Relaxed point defects in GeHfO4 (I41/a)

Each is one defect in a periodic cell, named by the atoms that it adds and removes. Nearby atoms may have rearranged, and its site needn't be the most stable one. Unless it was free, the lattice is the bulk crystal's, which may come from another functional.

One interstitial Cu atom (CuGe16Hf16O64, charge +3, atomic moments summing to 1.9 μB), loosely relaxed in r2SCAN:
97
Lattice="-9.7085 0 0 0 -9.7085 0 -4.8543 -4.8543 10.5199" pbc="T T T"
Ge -0.051 -9.669 0.043
Hf -7.317 -7.275 0.01
Hf -2.394 -7.284 0.01
Ge -9.66 -4.891 0.044
Cu -4.855 -2.426 0.62
O -3.647 -4.007 0.723
O -6.066 -0.843 0.726
O -8.392 -8.862 0.859
O -3.533 -8.868 0.89
O -6.179 -5.691 0.89
O -1.321 -5.695 0.859
O -8.353 -3.984 0.858
O -1.359 -0.866 0.857
O -1.288 -8.162 1.741
O -6.169 -8.129 1.747
O -8.427 -6.394 1.74
O -3.544 -6.429 1.745
O -1.281 -3.304 1.727
O -8.433 -1.545 1.727
O -6.061 -3.163 1.914
O -3.653 -1.686 1.916
Hf -7.311 -9.656 2.645
Hf -2.466 -9.717 2.629
Ge -9.71 -7.279 2.615
Ge -4.856 -7.279 2.634
Hf -2.402 -4.903 2.644
Hf -7.246 -4.841 2.629
Ge -9.711 -2.424 2.658
Ge -4.857 -2.425 3.174
O -10.614 -10.843 3.496
O -8.874 -8.577 3.495
O -4.009 -8.594 3.507
O -10.546 -5.98 3.496
O -5.702 -5.964 3.506
O -3.949 -3.885 3.549
O -8.808 -3.715 3.495
O -5.764 -10.674 3.55
O -3.435 -11.007 4.362
O -8.181 -10.839 4.365
O -11.328 -8.654 4.385
O -6.452 -8.534 4.386
O -3.259 -6.024 4.386
O -8.091 -5.904 4.385
O -11.24 -3.719 4.367
O -6.277 -3.549 4.362
Hf -9.718 -9.703 5.243
Hf -9.702 -4.854 5.242
Ge -7.299 -12.084 5.292
Hf -4.901 -9.646 5.284
Ge -12.117 -7.312 5.257
Ge -7.302 -7.246 5.257
Hf -4.811 -4.911 5.283
Ge -12.122 -2.472 5.293
O -5.981 -11.244 6.149
O -8.609 -8.123 6.095
O -3.718 -8.14 6.147
O -10.809 -6.435 6.095
O -5.991 -6.418 6.146
O -3.731 -3.313 6.148
O -10.865 -11.259 6.151
O -8.556 -3.299 6.15
O -8.583 -10.577 6.979
O -3.722 -10.563 7.017
O -10.821 -8.833 7.016
O -5.979 -8.846 7.009
O -8.598 -5.725 7.016
O -3.732 -5.711 7.008
O -10.836 -3.982 6.979
O -5.988 -3.995 7.016
Hf -9.709 -12.133 7.836
Hf -9.71 -7.279 7.81
Hf -4.855 -7.279 7.843
Hf -4.856 -12.133 7.876
Ge -12.154 -9.672 7.855
Ge -7.274 -9.737 7.858
Ge -7.265 -4.885 7.854
Ge -12.145 -4.822 7.858
O -12.967 -13.21 8.742
O -6.452 -11.055 8.743
O -8.147 -8.435 8.721
O -12.961 -8.342 8.74
O -6.457 -6.215 8.74
O -11.271 -6.121 8.722
O -8.246 -13.444 8.836
O -11.17 -10.82 8.839
O -5.723 -13.256 9.632
O -10.599 -13.15 9.599
O -8.82 -11.119 9.6
O -13.695 -11.012 9.632
O -5.627 -8.461 9.611
O -13.79 -6.096 9.61
O -10.576 -8.304 9.749
O -8.844 -6.254 9.749
Ge -9.622 -14.402 10.344
Ge -9.801 -9.867 10.341
Hf -7.08 -7.367 10.449
Hf -12.34 -7.192 10.451

One interstitial Cu atom (CuGe16Hf16O64, charge -1), loosely relaxed in r2SCAN:
97
Lattice="-9.7085 0 0 0 -9.7085 0 -4.8543 -4.8543 10.5199" pbc="T T T"
Ge -0.019 -9.689 0.017
Hf -7.339 -7.309 0.021
Ge -9.698 -4.864 0.039
Hf -2.279 -2.436 0.031
Cu -4.796 -2.905 0.387
O -8.347 -4.005 0.829
O -8.409 -8.872 0.878
O -3.566 -8.869 0.887
O -1.27 -5.767 0.881
O -3.157 -3.951 0.946
O -6.177 -0.841 0.852
O -1.315 -0.813 0.894
O -6.324 -5.865 0.971
O -3.56 -6.409 1.736
O -6.157 -8.185 1.793
O -1.321 -8.16 1.783
O -8.491 -6.442 1.762
O -1.09 -3.277 1.755
O -8.397 -1.542 1.768
O -6.195 -3.242 1.86
O -3.531 -1.572 1.883
Hf -7.276 -9.71 2.636
Ge -4.851 -7.277 2.612
Hf -7.276 -4.904 2.611
Hf -2.375 -4.807 2.601
Hf -2.445 -9.707 2.653
Ge -9.745 -7.302 2.663
Ge -9.625 -2.397 2.727
Ge -4.854 -2.42 2.79
O -10.566 -10.814 3.527
O -5.713 -10.786 3.549
O -8.858 -8.608 3.504
O -4.004 -8.574 3.511
O -10.559 -5.983 3.536
O -5.698 -5.99 3.52
O -3.985 -3.767 3.534
O -8.801 -3.747 3.546
O -8.153 -10.875 4.39
O -3.293 -10.836 4.432
O -11.29 -8.583 4.377
O -6.447 -8.601 4.415
O -8.126 -5.983 4.377
O -3.273 -5.963 4.379
O -11.254 -3.702 4.366
O -6.377 -3.713 4.4
Ge -2.443 -7.28 5.236
Ge -12.111 -12.134 5.279
Hf -9.725 -9.719 5.265
Hf -4.856 -9.691 5.285
Ge -7.311 -7.297 5.262
Hf -9.705 -4.867 5.25
Hf -4.842 -4.868 5.256
Ge -7.265 -2.439 5.278
O -10.792 -11.302 6.132
O -5.955 -11.282 6.13
O -8.631 -8.142 6.108
O -3.777 -8.1 6.094
O -10.86 -6.428 6.124
O -6.027 -6.41 6.133
O -3.708 -3.29 6.135
O -8.55 -3.31 6.154
O -10.875 -8.871 6.932
O -8.584 -10.571 7.02
O -3.698 -10.545 7.043
O -6.002 -8.858 7.007
O -8.615 -5.737 6.983
O -3.766 -5.7 6.997
O -10.837 -3.986 6.962
O -5.958 -3.997 7.012
Hf -4.898 -7.276 7.849
Ge -7.269 -4.911 7.811
Ge -12.174 -4.79 7.82
Hf -9.668 -12.189 7.884
Hf -4.851 -12.102 7.88
Ge -7.3 -9.701 7.913
Hf -9.794 -7.291 7.858
Ge -12.112 -9.665 7.955
O -13.011 -13.22 8.726
O -6.427 -11.022 8.745
O -13.119 -8.384 8.691
O -8.166 -8.383 8.729
O -6.438 -6.184 8.733
O -11.309 -6.013 8.741
O -8.145 -13.423 8.769
O -11.235 -10.991 8.787
O -10.868 -8.25 9.349
O -10.602 -13.239 9.643
O -5.682 -13.242 9.643
O -8.791 -11.327 9.58
O -13.701 -10.999 9.639
O -5.707 -8.451 9.627
O -13.782 -6.137 9.626
O -8.885 -6.213 9.718
Ge -9.76 -9.991 10.441
Hf -12.238 -7.22 10.431
Ge -9.724 -14.531 10.485
Hf -7.25 -12.195 10.514

One interstitial Cu atom (CuGe16Hf16O64, atomic moments summing to 0.9 μB), loosely relaxed in r2SCAN:
97
Lattice="-9.7085 0 0 0 -9.7085 0 -4.8543 -4.8543 10.5199" pbc="T T T"
Ge -4.885 -9.661 0.038
Hf -2.396 -7.375 0.003
Hf -7.306 -7.278 0.015
Ge -4.939 -4.868 0.047
Ge -9.619 -4.818 0.04
Hf -7.248 -2.411 0.014
Hf -2.452 -2.308 0
Ge -9.67 -0.025 0.034
O -3.559 -8.852 0.917
O -8.386 -8.846 0.901
O -6.217 -5.71 0.92
O -1.273 -5.685 0.861
O -8.341 -3.979 0.917
O -3.576 -4.001 0.869
O -6.168 -0.842 0.902
O -1.285 -0.833 0.918
O -6.149 -8.126 1.775
O -1.309 -8.119 1.77
O -8.421 -6.408 1.775
O -3.528 -6.414 1.785
O -6.133 -3.281 1.773
O -1.32 -3.271 1.783
O -8.406 -1.562 1.775
O -3.54 -1.565 1.77
Ge -4.843 -7.266 2.641
Ge -9.713 -2.42 2.639
Hf -7.278 -9.698 2.659
Hf -2.422 -9.698 2.655
Ge -9.708 -7.281 2.652
Hf -7.279 -4.844 2.666
Hf -2.423 -4.843 2.662
Ge -4.848 -2.407 2.652
O -10.564 -10.83 3.52
O -5.703 -10.815 3.516
O -8.854 -8.583 3.513
O -3.992 -8.568 3.519
O -10.563 -5.968 3.508
O -5.697 -5.961 3.516
O -8.858 -3.725 3.514
O -3.991 -3.719 3.509
O -8.141 -10.822 4.39
O -3.283 -10.821 4.373
O -11.271 -8.574 4.373
O -6.414 -8.571 4.391
O -8.131 -5.971 4.399
O -3.267 -5.946 4.41
O -11.287 -3.741 4.409
O -6.421 -3.713 4.398
Ge -12.087 -7.25 5.249
Ge -2.465 -2.437 5.248
Ge -7.296 -12.131 5.263
Hf -9.741 -9.738 5.266
Hf -4.811 -9.655 5.264
Ge -7.261 -7.265 5.267
Hf -9.7 -4.842 5.275
Hf -4.854 -4.846 5.277
O -10.912 -11.286 6.144
O -6.056 -11.187 6.15
O -8.511 -8.2 6.144
O -3.64 -8.11 6.143
O -10.773 -6.426 6.116
O -5.966 -6.398 6.14
O -8.588 -3.29 6.138
O -3.782 -3.258 6.115
O -8.776 -10.611 6.969
O -3.744 -10.56 7.021
O -10.812 -8.836 7.021
O -5.774 -8.788 6.968
O -8.563 -5.712 7.016
O -3.723 -5.674 7.036
O -10.831 -4.013 7.035
O -5.99 -3.972 7.016
Ge -7.262 -9.719 7.542
Hf -9.745 -12.141 7.9
Hf -4.858 -12.137 7.914
Ge -12.132 -9.698 7.859
Hf -9.687 -7.264 7.914
Hf -4.813 -7.255 7.901
Ge -12.13 -4.846 7.929
Ge -7.277 -4.842 7.899
O -6.465 -11.242 8.728
O -8.079 -8.141 8.732
O -8.173 -13.289 8.793
O -12.982 -13.24 8.777
O -11.296 -10.988 8.781
O -12.967 -8.407 8.781
O -11.278 -6.161 8.776
O -6.374 -6.094 8.798
O -5.675 -13.311 9.678
O -10.605 -13.244 9.674
O -8.935 -11.072 9.725
O -13.717 -11.007 9.668
O -10.543 -8.388 9.668
O -5.62 -8.321 9.72
O -13.655 -6.15 9.673
O -8.876 -6.075 9.676
Cu -7.293 -9.692 9.791

One interstitial Cu atom (CuGe16Hf16O64, charge +2, atomic moments summing to 1 μB), loosely relaxed in r2SCAN:
97
Lattice="-9.7085 0 0 0 -9.7085 0 -4.8543 -4.8543 10.5199" pbc="T T T"
Hf -7.303 -7.289 0.022
Ge -4.984 -4.877 0.038
Ge -9.568 -4.81 0.041
Hf -7.25 -2.396 0.021
Hf -2.492 -7.444 0.052
Hf -2.354 -2.242 0.053
O -1.322 -5.669 0.785
O -3.524 -4.017 0.785
O -3.59 -8.911 0.901
O -8.401 -8.831 0.899
O -6.235 -5.718 0.931
O -8.316 -3.967 0.93
O -6.151 -0.856 0.901
O -1.255 -0.776 0.902
O -8.471 -6.378 1.748
O -6.084 -3.307 1.749
O -6.174 -8.114 1.776
O -1.341 -8.096 1.781
O -3.545 -6.418 1.79
O -1.3 -3.269 1.791
O -8.381 -1.572 1.775
O -3.505 -1.59 1.782
Hf -7.278 -9.697 2.655
Hf -2.423 -9.696 2.675
Ge -9.712 -7.284 2.66
Ge -4.867 -7.27 2.654
Hf -7.277 -4.843 2.68
Hf -2.423 -4.843 2.7
Ge -9.688 -2.414 2.655
Ge -4.843 -2.401 2.66
O -10.567 -10.827 3.516
O -5.701 -10.817 3.523
O -8.854 -8.579 3.522
O -3.989 -8.568 3.515
O -10.566 -5.954 3.496
O -5.708 -5.968 3.54
O -8.846 -3.717 3.54
O -3.989 -3.731 3.496
O -8.161 -10.829 4.383
O -3.278 -10.821 4.385
O -11.277 -8.574 4.385
O -6.395 -8.567 4.384
O -8.147 -5.986 4.4
O -3.261 -5.945 4.424
O -11.293 -3.74 4.424
O -6.408 -3.702 4.402
Hf -9.754 -9.74 5.244
Hf -4.801 -9.654 5.244
Ge -7.234 -7.253 5.249
Ge -7.322 -2.433 5.249
Ge -12.098 -7.254 5.267
Hf -9.711 -4.853 5.283
Hf -4.842 -4.834 5.284
Ge -2.456 -2.431 5.267
O -3.674 -8.104 6.15
O -10.745 -6.473 6.126
O -3.807 -3.214 6.127
O -10.881 -11.29 6.15
O -6.144 -11.125 6.174
O -8.412 -8.27 6.173
O -5.975 -6.374 6.164
O -8.579 -3.313 6.165
O -8.724 -10.608 6.987
O -3.75 -10.539 7.021
O -10.806 -8.855 7.02
O -5.832 -8.787 6.988
O -8.567 -5.749 7.03
O -3.709 -5.671 7.035
O -10.844 -4.017 7.034
O -5.986 -3.939 7.031
Ge -7.277 -9.7 7.418
Hf -9.755 -12.157 7.904
Hf -4.868 -12.087 7.898
Ge -12.132 -9.697 7.872
Hf -9.686 -7.309 7.897
Hf -4.8 -7.238 7.904
Ge -7.278 -4.843 7.864
Ge -12.131 -4.843 7.953
O -6.517 -10.9 8.65
O -8.039 -8.499 8.648
O -8.159 -13.291 8.798
O -13.017 -13.231 8.776
O -11.293 -10.989 8.792
O -12.97 -8.404 8.791
O -11.245 -6.163 8.778
O -6.396 -6.104 8.798
O -10.609 -13.287 9.649
O -13.731 -11.008 9.648
O -10.531 -8.386 9.648
O -13.654 -6.108 9.649
O -5.712 -13.203 9.666
O -8.947 -11.091 9.746
O -5.607 -8.305 9.746
O -8.842 -6.193 9.666
Cu -7.275 -9.694 9.975
Ge -14.524 -14.512 10.493
Ge -9.739 -4.883 10.492

One interstitial Cu atom (CuGe32Hf32O128, charge +1), relaxed in r2SCAN:
193
Lattice="9.7085 9.7085 0 -9.7085 9.7085 0 0 9.7085 10.5199" pbc="T T T"
Hf -2.431 2.433 0.003
Hf 2.399 2.412 0.007
Ge 4.737 4.844 0.033
Ge -0.004 4.855 0.005
Hf -7.256 7.295 0.007
Hf -2.424 7.275 0.003
Hf 7.293 7.41 0.029
Ge 0.01 9.698 0.007
Ge 4.845 9.717 0.006
Hf -2.436 12.008 0.03
Ge 0.107 14.576 0.025
Ge 4.856 14.562 0.004
O -1.315 4.005 0.868
O -3.542 5.704 0.868
O 1.305 5.709 0.871
O -6.167 8.858 0.88
O -1.309 8.859 0.872
O 3.544 8.853 0.871
O -3.571 10.532 0.891
O -8.397 10.559 0.88
O 1.31 10.563 0.872
O 6.162 10.559 0.872
O -6.233 13.695 0.902
O -1.226 13.685 0.88
O 3.546 13.708 0.87
O 1.37 15.429 0.899
O -3.646 15.453 0.897
O -1.283 18.595 0.89
O 1.291 3.276 1.765
O -1.308 6.43 1.761
O 3.544 6.418 1.755
O -3.538 8.126 1.772
O 1.306 8.136 1.759
O 6.168 8.148 1.772
O -6.16 11.283 1.77
O -1.314 11.272 1.771
O 3.546 11.281 1.76
O 8.39 11.291 1.771
O -3.526 12.983 1.782
O 1.304 12.998 1.754
O 6.161 12.988 1.761
O -1.331 16.144 1.78
O 3.559 16.141 1.765
O 1.304 17.842 1.77
Hf -2.429 4.855 2.627
Hf 2.412 4.85 2.643
Ge -0.001 7.282 2.625
Ge 4.851 7.277 2.625
Hf 2.427 9.708 2.632
Ge -4.851 12.134 2.643
Ge 0.001 12.139 2.629
Ge 4.854 12.136 2.625
Ge 9.7 12.135 2.64
Hf 2.438 14.565 2.641
Ge -0.005 16.992 2.642
Ge 4.859 16.992 2.639
Hf 2.426 19.417 2.642
Hf -2.427 9.69 2.65
Hf 7.28 9.727 2.65
Hf -2.429 14.564 2.684
O 0.852 5.979 3.501
O -0.852 8.582 3.509
O 4.003 8.585 3.497
O -3.998 10.825 3.51
O 0.85 10.83 3.497
O 5.705 10.836 3.509
O -0.856 13.44 3.506
O 4 13.438 3.5
O 8.855 13.449 3.501
O -5.7 13.451 3.501
O -4.001 15.689 3.511
O 0.843 15.676 3.5
O 5.705 15.678 3.501
O -0.857 18.301 3.51
O 4.005 18.302 3.504
O 0.847 20.533 3.504
O -1.567 5.975 4.383
O -3.281 8.591 4.395
O 1.578 8.597 4.391
O -6.432 10.828 4.396
O -1.574 10.825 4.398
O 3.276 10.821 4.392
O -8.126 13.44 4.387
O -3.277 13.448 4.408
O 1.569 13.441 4.388
O 6.419 13.444 4.384
O -6.427 15.683 4.389
O -1.578 15.68 4.407
O 3.269 15.684 4.386
O -3.28 18.303 4.4
O 1.576 18.299 4.396
O -1.574 20.537 4.395
Hf 0.023 4.864 5.239
Ge -2.414 7.287 5.248
Ge 7.266 12.131 5.247
Hf 4.83 14.554 5.239
Ge 2.437 7.289 5.253
Hf 0.001 9.712 5.262
Ge -2.426 12.132 5.27
Ge 2.417 12.129 5.254
Hf -4.86 14.564 5.269
Hf 0.003 14.563 5.268
Ge -2.431 16.994 5.271
Ge 2.425 16.991 5.265
Hf -4.856 19.414 5.263
Hf 0.002 19.412 5.265
Hf 4.85 19.422 5.265
Ge 2.427 21.843 5.266
O -1.12 8.142 6.139
O -3.734 11.28 6.136
O 1.113 11.283 6.131
O -5.974 12.987 6.132
O -1.117 12.988 6.133
O 3.716 12.979 6.131
O -8.571 16.147 6.13
O -3.738 16.138 6.136
O 1.118 16.139 6.131
O 6.011 16.101 6.117
O -5.969 17.843 6.131
O -1.121 17.845 6.136
O 3.747 17.833 6.125
O -3.736 20.985 6.139
O 1.105 21.001 6.125
O -1.161 22.735 6.118
O 1.123 8.863 7.026
O -1.117 10.564 7.023
O 3.73 10.554 7.027
O -3.738 13.711 7.026
O 1.114 13.711 7.022
O 5.902 13.693 6.991
O -5.968 15.414 7.023
O -1.118 15.414 7.026
O 3.734 15.416 7.009
O 8.661 15.433 6.987
O -3.738 18.563 7.025
O 1.12 18.566 7.022
O 5.978 18.558 7.018
O -1.124 20.276 7.018
O 3.734 20.267 7.021
O 1.12 23.418 7.009
Ge 7.286 14.559 7.649
Ge -2.429 9.715 7.884
Hf -4.855 12.139 7.892
Hf -0.005 12.142 7.892
Hf 4.826 12.114 7.895
Ge -7.28 14.56 7.881
Ge -2.428 14.563 7.892
Ge 2.426 14.566 7.881
Hf -9.682 17.012 7.894
Hf -4.849 16.983 7.893
Hf -0.001 16.986 7.892
Hf 4.851 16.992 7.873
Ge -7.281 19.416 7.905
Ge -2.425 19.412 7.885
Ge 2.427 19.416 7.894
Hf 0.006 21.84 7.873
O 6.487 15.905 8.643
O -1.626 22.927 8.643
O 1.567 11.015 8.765
O -1.58 13.252 8.76
O 3.275 13.264 8.768
O -3.276 15.872 8.761
O 1.577 15.871 8.757
O -6.422 18.109 8.766
O -1.573 18.11 8.761
O 3.281 18.108 8.758
O 8.146 18.137 8.784
O -3.292 20.7 8.784
O 1.574 20.724 8.759
O 6.426 20.724 8.761
O 3.276 22.962 8.757
O 1.579 25.571 8.767
O 4.002 15.874 9.631
O 0.852 22.96 9.632
O -0.851 11.027 9.658
O -4.006 13.252 9.653
O 0.845 13.252 9.655
O -5.701 15.873 9.656
O -0.849 15.874 9.652
O -8.838 18.12 9.653
O -4.003 18.099 9.659
O 0.855 18.105 9.651
O 5.699 18.115 9.655
O -5.725 20.714 9.653
O -0.844 20.716 9.655
O 3.999 20.728 9.651
O -4.07 22.922 9.71
O -0.787 25.622 9.702
Cu -2.454 24.272 10.047
Ge 0.016 9.724 10.508
Hf 2.419 16.994 10.517
Ge -4.871 19.403 10.51
Hf 2.434 21.84 10.517
